Relaxed structures: P63/mcm Nb5N6(10-10) on Fm-3m SrSe(100)

2 cells of Nb5N6(10-10) on 5 of SrSe(100), with [1-210] along [01-3]; the film is strained by −4.8% and −5.0% in the plane and +4.0% along its normal. The learned potential PET-MAD placed the film on the substrate, for up to three pairs of terminations. DFT then relaxed up to 6 Å on each side of the interface, with the rest of the substrate held and the rest of the film rigid, and the same atoms of each slab alone.

The interface (72 N, 60 Nb, 30 Se and 30 Sr atoms), relaxed in r2SCAN+rVV10:
192
Lattice="4.4203 8.8405 0 -8.8405 4.4203 0 0 0 44.8" pbc="T T F"
Se 0.001 0.004 7.137
Se -4.42 4.425 7.137
Se 0.001 4.425 7.137
Se -4.42 8.845 7.137
Se 0.001 8.845 7.137
Sr -2.209 2.214 7.219
Sr -6.629 6.634 7.219
Sr -2.209 6.634 7.219
Sr 2.212 6.634 7.219
Sr -2.209 11.054 7.219
Se -2.21 2.214 10.282
Sr -8.835 4.425 10.256
Sr -4.415 4.425 10.256
Sr 0.005 4.425 10.256
Se -6.63 6.634 10.282
Se -2.21 6.634 10.282
Se 2.211 6.634 10.282
Sr -4.415 8.845 10.256
Sr 0.005 8.845 10.256
Se -2.21 11.054 10.282
Se 0 0 13.392
Sr -2.21 2.21 13.392
Se -4.42 4.42 13.392
Se 0 4.42 13.392
Sr -6.63 6.63 13.392
Sr -2.21 6.63 13.392
Sr 2.21 6.63 13.392
Se -4.42 8.841 13.392
Se 0 8.841 13.392
Sr -2.21 11.051 13.392
Sr 0 0 16.518
Se -2.21 2.21 16.518
Sr -4.42 4.42 16.518
Sr 0 4.42 16.518
Se -6.63 6.63 16.518
Se -2.21 6.63 16.518
Se 2.21 6.63 16.518
Sr -4.42 8.841 16.518
Sr 0 8.841 16.518
Se -2.21 11.051 16.518
Sr -2.191 2.2 19.549
Se -4.38 4.452 19.635
Sr -6.693 6.545 19.65
Sr 2.162 6.639 19.613
Sr -2.242 6.662 19.63
Se -0.024 8.841 19.574
Se -4.479 8.87 19.638
Se -4.44 13.18 19.647
Se -0.007 4.435 19.688
Sr -2.168 11.095 19.725
Se -2.095 2.034 22.488
Sr -5.021 8.645 22.612
Sr 0.017 8.886 22.629
Sr -3.958 4.428 22.85
Se -6.779 6.279 22.821
Se -2.366 6.984 22.788
Sr -0.281 4.397 22.877
Se -1.728 11.346 22.936
Sr -4.489 13.109 22.907
Se 1.987 6.597 22.963
N -2.091 4.154 25.038
Nb -1.84 2.164 25.136
Nb -6.274 4.337 25.209
N -4.456 5.321 25.242
N -5.764 7.885 25.246
N 0.073 8.587 25.205
N -3.648 12.238 25.234
Nb 1.226 2.575 25.319
N 0.676 4.566 25.279
Nb 0.441 6.596 25.314
N 2.899 8.973 25.251
Nb -2.551 6.179 25.404
Nb 3.315 6.927 25.393
N -2.249 9.733 25.405
Nb -0.442 10.623 25.373
Nb -3.943 8.764 25.452
N -3.237 1.995 26.796
N -0.402 2.344 26.76
Nb -3.648 4.002 26.85
Nb -0.801 4.361 26.783
N -6.964 5.596 26.818
Nb -5.146 6.545 26.808
Nb 1.49 8.824 26.801
Nb -2.957 11.071 26.85
Nb -0.008 0.314 26.865
N -5.556 3.176 26.851
Nb 2.21 4.715 26.894
N -1.004 6.403 26.885
N 1.774 6.756 26.888
Nb -1.424 8.426 26.926
N -4.742 10.007 26.908
N -3.319 7.542 26.951
Nb 1.072 2.448 28.411
N -2.159 4.153 28.406
N 0.669 4.538 28.381
N -4.446 5.32 28.41
N -5.853 7.816 28.4
N 0.071 8.618 28.419
N 2.901 8.989 28.397
N -2.229 9.775 28.415
Nb -0.321 10.721 28.426
N -3.646 12.271 28.43
Nb -2.527 6.272 28.456
Nb 3.281 6.878 28.451
Nb -0.005 0.305 29.94
Nb -3.669 4.018 29.942
Nb -0.725 4.362 29.861
Nb 2.204 4.715 29.936
Nb -5.159 6.579 29.875
Nb -1.456 8.444 29.944
Nb 1.483 8.793 29.872
Nb -2.941 11.002 29.895
N -3.255 1.974 29.991
N -0.421 2.347 29.985
N -5.557 3.127 29.995
N -6.959 5.619 29.992
N -1.039 6.39 29.997
N 1.788 6.768 29.993
N -3.349 7.543 29.997
N -4.747 10.038 29.998
Nb -1.837 2.159 31.549
N -2.157 4.187 31.506
N 0.694 4.554 31.51
N -4.449 5.334 31.504
Nb 0.373 6.579 31.549
N -5.857 7.829 31.501
N 0.053 8.607 31.506
N 2.904 8.974 31.51
N -2.239 9.754 31.504
N -3.647 12.249 31.501
Nb 1.095 2.507 31.573
Nb -6.256 4.369 31.559
Nb -2.561 6.235 31.569
Nb 3.305 6.928 31.573
Nb -4.046 8.789 31.559
Nb -0.351 10.655 31.569
Nb -0.025 0.258 33.076
N -3.254 1.964 33.085
N -0.419 2.36 33.088
N -5.563 3.113 33.087
Nb -3.65 4.062 33.074
Nb 2.185 4.678 33.076
N -6.95 5.626 33.087
N -1.044 6.384 33.085
N 1.791 6.78 33.088
N -3.353 7.533 33.087
Nb -1.44 8.482 33.074
N -4.74 10.046 33.087
Nb -1.837 2.157 34.594
Nb 1.108 2.524 34.594
Nb -6.257 4.365 34.594
Nb -2.571 6.215 34.591
Nb 0.373 6.577 34.594
Nb 3.318 6.944 34.594
Nb -4.046 8.785 34.594
Nb -0.361 10.636 34.591
N -2.168 4.169 34.668
N 0.702 4.567 34.669
N -4.45 5.313 34.667
N -5.854 7.847 34.668
N 0.042 8.59 34.668
N 2.912 8.987 34.669
N -2.24 9.733 34.667
N -3.644 12.267 34.668
Nb -0.002 0.306 36.2
N -3.281 1.97 36.205
N -0.395 2.348 36.205
N -5.543 3.1 36.206
Nb -3.674 4.013 36.202
Nb 2.208 4.726 36.2
N -6.972 5.634 36.204
N -1.071 6.39 36.205
N 1.815 6.769 36.205
N -3.333 7.52 36.206
Nb -1.464 8.433 36.202
N -4.762 10.054 36.204
Nb -0.736 4.369 36.345
Nb -5.154 6.579 36.342
Nb 1.475 8.789 36.345
Nb -2.944 10.999 36.342
Nb 1.155 2.625 37.662
N -2.147 4.234 37.684
N 0.684 4.51 37.679
N -4.416 5.364 37.682
Nb -2.627 6.116 37.663
Nb 3.365 7.045 37.662
N -5.891 7.791 37.681
N 0.063 8.654 37.684
N 2.894 8.931 37.679
N -2.206 9.784 37.682
Nb -0.417 10.536 37.663
N -3.681 12.211 37.681

The strained slab of P63/mcm Nb5N6(10-10) alone (72 N and 60 Nb atoms), relaxed in r2SCAN+rVV10:
132
Lattice="4.4203 8.8405 0 -8.8405 4.4203 0 0 0 25.6" pbc="T T F"
Nb -1.847 2.159 6.624
N -2.149 4.147 6.56
Nb -6.267 4.369 6.624
N 0.666 4.59 6.56
N -4.495 5.32 6.559
Nb 0.363 6.579 6.624
N -5.829 7.838 6.561
N 0.061 8.567 6.56
Nb -4.057 8.789 6.624
N 2.876 9.011 6.56
N -2.285 9.74 6.559
N -3.619 12.258 6.561
Nb 1.146 2.619 6.732
Nb -2.63 6.118 6.731
Nb 3.356 7.04 6.732
Nb -0.42 10.538 6.731
Nb -0.741 4.369 8.144
Nb -5.162 6.579 8.143
Nb 1.469 8.789 8.144
Nb -2.952 10.999 8.143
Nb -0.006 0.315 8.209
N -3.235 1.989 8.191
N -0.459 2.328 8.191
N -5.57 3.157 8.191
Nb -3.688 4.002 8.208
Nb 2.204 4.736 8.209
N -6.964 5.581 8.191
N -1.024 6.409 8.191
N 1.751 6.748 8.191
N -3.36 7.577 8.191
Nb -1.478 8.422 8.208
N -4.754 10.001 8.191
N -2.16 4.181 9.738
N 0.678 4.557 9.738
N -4.461 5.33 9.737
N -5.863 7.827 9.738
N 0.05 8.601 9.738
N 2.888 8.977 9.738
N -2.251 9.75 9.737
N -3.653 12.248 9.738
Nb 1.061 2.45 9.77
Nb -2.545 6.288 9.769
Nb 3.272 6.87 9.77
Nb -0.335 10.708 9.769
Nb -0.741 4.368 11.216
Nb -5.162 6.578 11.214
Nb 1.469 8.788 11.216
Nb -2.952 10.998 11.214
Nb -0.015 0.297 11.272
N -3.264 1.972 11.323
N -0.43 2.345 11.323
N -5.567 3.123 11.325
Nb -3.679 4.021 11.271
Nb 2.195 4.717 11.272
N -6.968 5.615 11.328
N -1.053 6.392 11.323
N 1.781 6.766 11.323
N -3.357 7.543 11.325
Nb -1.469 8.441 11.271
N -4.758 10.035 11.328
N -2.167 4.185 12.839
N 0.684 4.552 12.843
N -4.458 5.332 12.837
N -5.866 7.827 12.835
N 0.043 8.605 12.839
N 2.894 8.972 12.843
N -2.248 9.752 12.837
N -3.656 12.247 12.835
Nb -1.846 2.157 12.882
Nb 1.086 2.505 12.907
Nb -6.266 4.366 12.892
Nb -2.57 6.233 12.902
Nb 0.364 6.577 12.882
Nb 3.296 6.926 12.907
Nb -4.056 8.787 12.892
Nb -0.36 10.653 12.902
Nb -0.035 0.256 14.41
N -3.264 1.962 14.419
N -0.429 2.358 14.421
N -5.572 3.111 14.42
Nb -3.659 4.06 14.407
Nb 2.176 4.676 14.41
N -6.959 5.624 14.421
N -1.054 6.382 14.419
N 1.781 6.778 14.421
N -3.362 7.531 14.42
Nb -1.449 8.48 14.407
N -4.749 10.044 14.421
Nb -1.846 2.155 15.927
Nb 1.099 2.522 15.928
Nb -6.266 4.363 15.927
Nb -2.581 6.213 15.924
Nb 0.364 6.575 15.927
Nb 3.309 6.942 15.928
Nb -4.056 8.783 15.927
Nb -0.371 10.634 15.924
N -2.178 4.167 16.002
N 0.692 4.565 16.002
N -4.459 5.311 16
N -5.864 7.845 16.001
N 0.033 8.588 16.002
N 2.902 8.985 16.002
N -2.249 9.731 16
N -3.654 12.265 16.001
Nb -0.011 0.303 17.533
N -3.291 1.968 17.538
N -0.404 2.346 17.538
N -5.553 3.098 17.539
Nb -3.684 4.011 17.535
Nb 2.199 4.724 17.533
N -6.982 5.632 17.537
N -1.08 6.388 17.538
N 1.806 6.767 17.538
N -3.343 7.518 17.539
Nb -1.473 8.431 17.535
N -4.771 10.052 17.537
Nb -0.745 4.367 17.678
Nb -5.164 6.577 17.675
Nb 1.465 8.787 17.678
Nb -2.954 10.997 17.675
Nb 1.145 2.623 18.995
N -2.157 4.232 19.017
N 0.675 4.508 19.013
N -4.426 5.362 19.015
Nb -2.636 6.114 18.996
Nb 3.356 7.043 18.995
N -5.901 7.789 19.014
N 0.054 8.652 19.017
N 2.885 8.928 19.013
N -2.215 9.782 19.015
Nb -0.426 10.534 18.996
N -3.691 12.209 19.014

The interface (72 N, 60 Nb, 30 Se and 30 Sr atoms), relaxed in r2SCAN+rVV10:
192
Lattice="4.4203 8.8405 0 -8.8405 4.4203 0 0 0 44.8" pbc="T T F"
Se 0.001 0.004 7.157
Sr -2.209 2.214 7.238
Se -4.42 4.425 7.157
Se 0.001 4.425 7.157
Sr -6.629 6.634 7.238
Sr -2.209 6.634 7.238
Sr 2.212 6.634 7.238
Se -4.42 8.845 7.157
Se 0.001 8.845 7.157
Sr -2.209 11.054 7.238
Se -2.21 2.214 10.301
Sr -8.835 4.425 10.276
Sr -4.415 4.425 10.276
Sr 0.005 4.425 10.276
Se -6.63 6.634 10.301
Se -2.21 6.634 10.301
Se 2.211 6.634 10.301
Sr -4.415 8.845 10.276
Sr 0.005 8.845 10.276
Se -2.21 11.054 10.301
Se 0 0 13.412
Sr -2.21 2.21 13.412
Se -4.42 4.42 13.412
Se 0 4.42 13.412
Sr -6.63 6.63 13.412
Sr -2.21 6.63 13.412
Sr 2.21 6.63 13.412
Se -4.42 8.841 13.412
Se 0 8.841 13.412
Sr -2.21 11.051 13.412
Sr 0 0 16.537
Se -2.21 2.21 16.537
Sr -4.42 4.42 16.537
Sr 0 4.42 16.537
Se -6.63 6.63 16.537
Se -2.21 6.63 16.537
Se 2.21 6.63 16.537
Sr -4.42 8.841 16.537
Sr 0 8.841 16.537
Se -2.21 11.051 16.537
Sr -6.634 6.63 19.648
Sr 2.147 6.668 19.597
Se -4.45 8.894 19.626
Sr -2.168 11.019 19.586
Sr -2.195 2.193 19.67
Se -4.42 4.383 19.659
Se -0.014 4.449 19.667
Sr -2.242 6.643 19.679
Se -4.405 13.213 19.65
Se -0.012 8.841 19.75
Se -1.941 2.214 22.742
Sr -8.609 4.324 22.744
Se -6.611 6.639 22.695
Se -2.538 6.622 22.745
Se 2.103 6.796 22.744
Sr -4.664 8.973 22.694
Se -2.163 10.892 22.72
Sr -4.498 4.384 22.85
Sr 0.054 4.428 22.866
Sr -0.06 8.824 23.409
Nb -0.981 1.826 25.204
N -4.199 3.399 25.188
N 1.791 4.289 25.188
N -6.391 4.541 25.183
N -0.385 5.442 25.181
Nb -3.625 7.011 25.195
N 3.958 8.708 25.209
N -4.133 8.972 25.205
Nb -1.648 11.39 25.249
Nb 1.492 6.287 25.251
N -1.804 7.98 25.326
N 1.627 9.697 25.327
Nb -7.828 4.429 26.496
Nb -1.129 6.608 26.538
Nb -5.608 8.829 26.494
Nb -3.463 2.228 26.551
N 0.66 2.007 26.713
N -1.619 3.154 26.72
Nb 0.273 4.04 26.667
Nb -4.869 4.798 26.665
N -2.976 5.686 26.713
N -5.256 6.829 26.71
N 2.928 6.429 26.766
N 0.642 7.576 26.793
Nb 2.495 8.473 26.755
Nb -2.668 9.204 26.751
N -0.817 10.102 26.794
N -3.099 11.25 26.764
N -4.115 3.478 28.245
N 1.808 4.215 28.229
Nb -2.298 4.422 28.242
N -6.404 4.623 28.229
N -0.48 5.362 28.242
Nb -6.717 6.63 28.243
Nb -0.828 1.847 28.329
Nb 1.402 6.252 28.346
Nb -3.767 6.99 28.326
N -1.888 7.88 28.285
N 4.019 8.657 28.272
Nb -0.089 8.838 28.31
N -4.193 9.021 28.269
N 1.712 9.797 28.287
Nb -4.508 11.049 28.28
Nb -1.577 11.427 28.346
N 0.717 2.023 29.827
N -1.604 3.183 29.832
Nb 0.316 4.116 29.826
Nb -4.913 4.723 29.826
N -2.993 5.657 29.834
N 2.927 6.431 29.85
N -5.312 6.816 29.826
N 0.608 7.587 29.847
Nb 2.529 8.538 29.844
Nb -2.704 9.14 29.844
N -0.785 10.091 29.848
N -3.102 11.246 29.85
Nb -0.811 1.863 31.347
Nb 1.399 6.284 31.347
Nb -3.786 6.976 31.349
Nb -1.576 11.396 31.349
N -4.108 3.459 31.42
N 1.801 4.235 31.413
Nb -2.298 4.418 31.36
N -6.398 4.602 31.409
N -0.489 5.382 31.412
Nb -6.719 6.628 31.365
N -1.897 7.88 31.42
N 4.011 8.655 31.413
Nb -0.088 8.838 31.36
N -4.188 9.022 31.409
N 1.722 9.802 31.412
Nb -4.509 11.048 31.365
N 0.7 2.026 32.922
N -1.591 3.174 32.92
N -3.005 5.666 32.917
N 2.91 6.446 32.922
N -5.296 6.81 32.923
N 0.62 7.595 32.92
N -0.795 10.086 32.917
N -3.086 11.23 32.923
Nb -3.4 2.204 32.988
Nb 0.291 4.074 32.979
Nb -7.822 4.415 32.982
Nb -4.889 4.765 32.98
Nb -1.19 6.624 32.988
Nb 2.501 8.494 32.979
Nb -5.612 8.836 32.982
Nb -2.678 9.185 32.98
Nb -0.789 1.909 34.46
N -4.107 3.454 34.499
N 1.81 4.238 34.5
N -6.404 4.603 34.501
N -0.486 5.382 34.503
Nb 1.421 6.33 34.46
Nb -3.806 6.928 34.462
N -1.897 7.875 34.499
N 4.02 8.658 34.5
N -4.194 9.024 34.501
N 1.724 9.802 34.503
Nb -1.596 11.348 34.462
Nb 0.288 4.063 36.028
Nb -4.882 4.772 36.026
Nb 2.498 8.484 36.028
Nb -2.672 9.193 36.026
N 0.703 2.024 36.095
Nb -3.403 2.207 36.077
N -1.593 3.177 36.092
Nb -7.822 4.413 36.077
N -3.004 5.662 36.091
N 2.913 6.444 36.095
Nb -1.193 6.627 36.077
N -5.303 6.806 36.089
N 0.618 7.598 36.092
Nb -5.612 8.833 36.077
N -0.794 10.082 36.091
N -3.093 11.226 36.089
Nb -0.884 1.725 37.533
Nb 1.327 6.145 37.533
Nb -3.718 7.109 37.535
Nb -1.508 11.53 37.535
Nb -2.297 4.42 37.557
Nb -6.721 6.629 37.557
Nb -0.087 8.84 37.557
Nb -4.511 11.049 37.557
N -4.065 3.472 37.655
N 1.822 4.19 37.667
N -6.414 4.648 37.657
N -0.533 5.364 37.665
N -1.855 7.892 37.655
N 4.032 8.61 37.667
N -4.204 9.069 37.657
N 1.677 9.784 37.665

The strained slab of P63/mcm Nb5N6(10-10) alone (72 N and 60 Nb atoms), relaxed in r2SCAN+rVV10:
132
Lattice="4.4203 8.8405 0 -8.8405 4.4203 0 0 0 25.6" pbc="T T F"
Nb -0.858 1.799 6.616
N -4.163 3.459 6.594
N 1.769 4.269 6.594
N -6.388 4.572 6.595
N -0.457 5.382 6.594
Nb 1.352 6.219 6.616
Nb -3.762 7.042 6.616
N -1.953 7.879 6.594
N 3.979 8.69 6.594
N -4.178 8.992 6.595
N 1.753 9.802 6.594
Nb -1.552 11.462 6.616
Nb -3.415 2.21 7.879
Nb -7.835 4.42 7.88
Nb -1.205 6.631 7.879
Nb -5.625 8.84 7.88
N 0.688 2.016 8.099
N -1.612 3.166 8.098
Nb 0.266 4.047 8.061
Nb -4.886 4.793 8.061
N -3.008 5.675 8.098
N 2.898 6.436 8.099
N -5.308 6.825 8.1
N 0.598 7.586 8.098
Nb 2.476 8.467 8.061
Nb -2.676 9.214 8.061
N -0.798 10.095 8.098
N -3.098 11.245 8.099
N -4.117 3.466 9.618
N 1.79 4.229 9.618
Nb -2.31 4.42 9.618
N -6.409 4.612 9.618
N -0.502 5.375 9.617
Nb -6.73 6.63 9.621
N -1.907 7.886 9.618
N 4 8.649 9.618
Nb -0.1 8.841 9.618
N -4.199 9.032 9.618
N 1.708 9.795 9.617
Nb -4.52 11.051 9.621
Nb -0.837 1.841 9.681
Nb 1.373 6.261 9.681
Nb -3.783 7 9.682
Nb -1.573 11.42 9.682
N 0.699 2.017 11.187
N -1.619 3.175 11.186
Nb 0.301 4.119 11.184
Nb -4.921 4.722 11.185
N -3.002 5.666 11.187
N 2.909 6.437 11.187
N -5.32 6.824 11.187
N 0.592 7.595 11.186
Nb 2.511 8.539 11.184
Nb -2.711 9.143 11.185
N -0.791 10.086 11.187
N -3.109 11.245 11.187
Nb -0.823 1.865 12.698
Nb -2.31 4.419 12.711
Nb 1.387 6.285 12.698
Nb -6.731 6.629 12.716
Nb -3.798 6.978 12.701
Nb -0.1 8.839 12.711
Nb -4.521 11.049 12.716
Nb -1.588 11.398 12.701
N -4.12 3.461 12.771
N 1.789 4.236 12.764
N -6.41 4.603 12.76
N -0.501 5.383 12.763
N -1.909 7.881 12.771
N 3.999 8.656 12.764
N -4.2 9.023 12.76
N 1.71 9.803 12.763
N 0.688 2.027 14.273
Nb -3.412 2.205 14.339
N -1.603 3.176 14.272
Nb 0.279 4.075 14.331
Nb -7.834 4.417 14.333
Nb -4.901 4.766 14.331
N -3.017 5.667 14.269
N 2.898 6.447 14.273
Nb -1.202 6.625 14.339
N -5.308 6.811 14.274
N 0.608 7.596 14.272
Nb 2.49 8.496 14.331
Nb -5.624 8.837 14.333
Nb -2.69 9.186 14.331
N -0.807 10.088 14.269
N -3.098 11.231 14.274
Nb -0.801 1.911 15.811
Nb 1.409 6.331 15.811
Nb -3.818 6.929 15.813
Nb -1.608 11.35 15.813
N -4.119 3.456 15.851
N 1.798 4.239 15.851
N -6.416 4.604 15.852
N -0.498 5.383 15.854
N -1.909 7.876 15.851
N 4.008 8.659 15.851
N -4.206 9.025 15.852
N 1.712 9.803 15.854
N 0.691 2.025 17.446
Nb -3.415 2.208 17.428
N -1.605 3.179 17.443
Nb 0.276 4.065 17.379
Nb -7.834 4.414 17.428
Nb -4.894 4.774 17.377
N -3.016 5.663 17.442
N 2.901 6.445 17.446
Nb -1.205 6.628 17.428
N -5.315 6.807 17.44
N 0.605 7.599 17.443
Nb 2.486 8.485 17.379
Nb -5.624 8.835 17.428
Nb -2.684 9.194 17.377
N -0.806 10.083 17.442
N -3.105 11.227 17.44
Nb -0.896 1.726 18.884
Nb -2.309 4.421 18.908
Nb 1.315 6.146 18.884
Nb -6.733 6.63 18.908
Nb -3.73 7.111 18.886
Nb -0.099 8.841 18.908
Nb -4.523 11.05 18.908
Nb -1.52 11.531 18.886
N -4.077 3.473 19.006
N 1.81 4.191 19.018
N -6.426 4.65 19.009
N -0.545 5.365 19.016
N -1.867 7.893 19.006
N 4.02 8.611 19.018
N -4.216 9.07 19.009
N 1.665 9.786 19.016

The interface (72 N, 60 Nb, 30 Se and 30 Sr atoms), relaxed in r2SCAN+rVV10:
192
Lattice="4.4203 8.8405 0 -8.8405 4.4203 0 0 0 46.08" pbc="T T F"
Se 0.001 0.004 7.095
Se -4.42 4.425 7.095
Se 0.001 4.425 7.095
Se -4.42 8.845 7.095
Se 0.001 8.845 7.095
Sr -2.209 2.214 7.177
Sr -6.629 6.634 7.177
Sr -2.209 6.634 7.177
Sr 2.212 6.634 7.177
Sr -2.209 11.054 7.177
Se -2.21 2.214 10.24
Sr -8.835 4.425 10.214
Sr -4.415 4.425 10.214
Sr 0.005 4.425 10.214
Se -6.63 6.634 10.24
Se -2.21 6.634 10.24
Se 2.211 6.634 10.24
Sr -4.415 8.845 10.214
Sr 0.005 8.845 10.214
Se -2.21 11.054 10.24
Se 0 0 13.35
Sr -2.21 2.21 13.35
Se -4.42 4.42 13.35
Se 0 4.42 13.35
Sr -6.63 6.63 13.35
Sr -2.21 6.63 13.35
Sr 2.21 6.63 13.35
Se -4.42 8.841 13.35
Se 0 8.841 13.35
Sr -2.21 11.051 13.35
Sr 0 0 16.476
Se -2.21 2.21 16.476
Sr -4.42 4.42 16.476
Sr 0 4.42 16.476
Se -6.63 6.63 16.476
Se -2.21 6.63 16.476
Se 2.21 6.63 16.476
Sr -4.42 8.841 16.476
Sr 0 8.841 16.476
Se -2.21 11.051 16.476
Sr -2.263 2.209 19.53
Se -0.032 4.39 19.532
Sr -2.208 6.637 19.514
Se -4.411 4.447 19.647
Sr -6.633 6.603 19.631
Sr 2.203 6.614 19.609
Se -4.412 8.824 19.645
Se -0.016 8.851 19.569
Se 4.361 8.867 19.652
Sr -2.232 11.091 19.659
Sr 0.082 4.247 22.563
Se -2.062 6.686 22.56
Se -2.391 2.308 22.654
Se 2.15 6.485 22.688
Sr 0.009 8.79 22.691
Se -2.306 11.195 22.736
Se -6.677 6.596 22.782
Sr -4.424 8.884 22.801
Sr -4.475 4.631 22.887
Sr 4.288 8.778 22.86
Nb -3.281 1.854 25.049
N -0.709 4.339 25.006
Nb -1.308 6.241 25.043
N 1.563 8.728 24.978
N -0.689 9.861 24.993
N -3.177 5.396 25.088
Nb 2.828 8.712 26.448
Nb -1.616 10.887 26.383
N -4.213 3.14 26.534
Nb -2.305 4.061 26.532
Nb 0.584 4.303 26.497
Nb -3.934 6.56 26.459
N -2.034 7.558 26.536
Nb -0.101 8.452 26.492
N -3.418 10.13 26.496
N -1.878 1.982 26.59
N 0.96 2.374 26.62
Nb -7.532 4.818 26.638
N -5.639 5.609 26.641
N 0.279 6.39 26.56
N 3.111 6.776 26.656
Nb -5.212 9.213 26.674
N -0.901 9.782 28.017
Nb -0.509 2.137 28.124
N -6.74 3.432 28.088
N -0.798 4.214 28.09
Nb -4.922 4.322 28.102
N 2.041 4.571 28.142
N -3.129 5.359 28.064
Nb -1.245 6.258 28.149
Nb 1.682 6.588 28.138
N 1.402 8.616 28.069
Nb -2.764 8.811 28.072
N -0.185 0.136 28.159
Nb -3.424 1.832 28.157
Nb -6.384 6.956 28.202
N -4.529 7.816 28.177
Nb -4.18 11.392 28.188
N -1.916 1.993 29.694
N 0.909 2.367 29.692
N -4.221 3.129 29.69
Nb -2.305 4.094 29.681
Nb -7.529 4.685 29.695
N -5.615 5.615 29.681
N 0.271 6.415 29.689
N 3.116 6.79 29.684
N -2.015 7.585 29.671
Nb -0.104 8.524 29.67
Nb -5.319 9.111 29.701
N -3.392 10.058 29.683
Nb -3.437 1.835 31.19
Nb -0.503 2.179 31.208
Nb -4.923 4.39 31.203
Nb -1.227 6.255 31.19
Nb 1.707 6.599 31.208
Nb -6.411 6.948 31.192
Nb -2.713 8.81 31.203
Nb -4.201 11.368 31.192
N -0.183 0.153 31.251
N -6.733 3.431 31.263
N -0.824 4.206 31.256
N 2.028 4.573 31.251
N -3.114 5.353 31.255
N -4.523 7.851 31.263
N 1.386 8.627 31.256
N -0.904 9.774 31.255
N -1.928 1.997 32.775
N 0.923 2.364 32.779
N -4.22 3.143 32.773
Nb -2.332 4.045 32.838
Nb 0.602 4.389 32.818
Nb -7.516 4.737 32.843
N -5.628 5.639 32.771
N 0.282 6.417 32.775
Nb -3.817 6.599 32.828
N 3.133 6.784 32.779
N -2.01 7.564 32.773
Nb -0.122 8.465 32.838
Nb 2.813 8.809 32.818
Nb -5.306 9.158 32.843
N -3.417 10.059 32.771
Nb -1.607 11.019 32.828
Nb -3.422 1.869 34.309
Nb -1.212 6.289 34.309
N -0.176 0.158 34.35
N -6.739 3.441 34.35
N -0.803 4.196 34.351
N 2.034 4.578 34.35
N -3.129 5.354 34.352
Nb -6.432 6.897 34.353
N -4.529 7.861 34.35
N 1.407 8.616 34.351
N -0.919 9.774 34.352
Nb -4.222 11.317 34.353
Nb -2.342 4.024 35.847
Nb -0.132 8.444 35.847
N -1.968 1.986 35.92
N -4.196 3.105 35.914
Nb 0.618 4.411 35.886
Nb -7.516 4.73 35.898
N 0.242 6.407 35.92
Nb -3.807 6.623 35.885
N -1.985 7.526 35.914
Nb 2.829 8.831 35.886
Nb -5.306 9.151 35.898
Nb -1.596 11.043 35.885
N 0.904 2.364 35.992
N -5.619 5.628 35.992
N 3.114 6.784 35.992
N -3.409 10.048 35.992
Nb -3.484 1.748 37.372
N -0.806 4.216 37.425
N -3.112 5.367 37.421
Nb -1.274 6.169 37.372
N 1.404 8.636 37.425
N -0.902 9.787 37.421
N -0.193 0.16 37.509
Nb -0.475 2.283 37.517
N -6.725 3.424 37.503
Nb -4.858 4.473 37.513
N 2.017 4.581 37.509
Nb 1.735 6.703 37.517
Nb -6.413 6.937 37.535
N -4.515 7.845 37.503
Nb -2.648 8.893 37.513
Nb -4.203 11.357 37.535
N 0.79 2.257 39.02
Nb -7.46 4.844 38.959
N -5.634 5.465 39.017
N 3 6.677 39.02
Nb -5.25 9.264 38.959
N -3.424 9.886 39.017
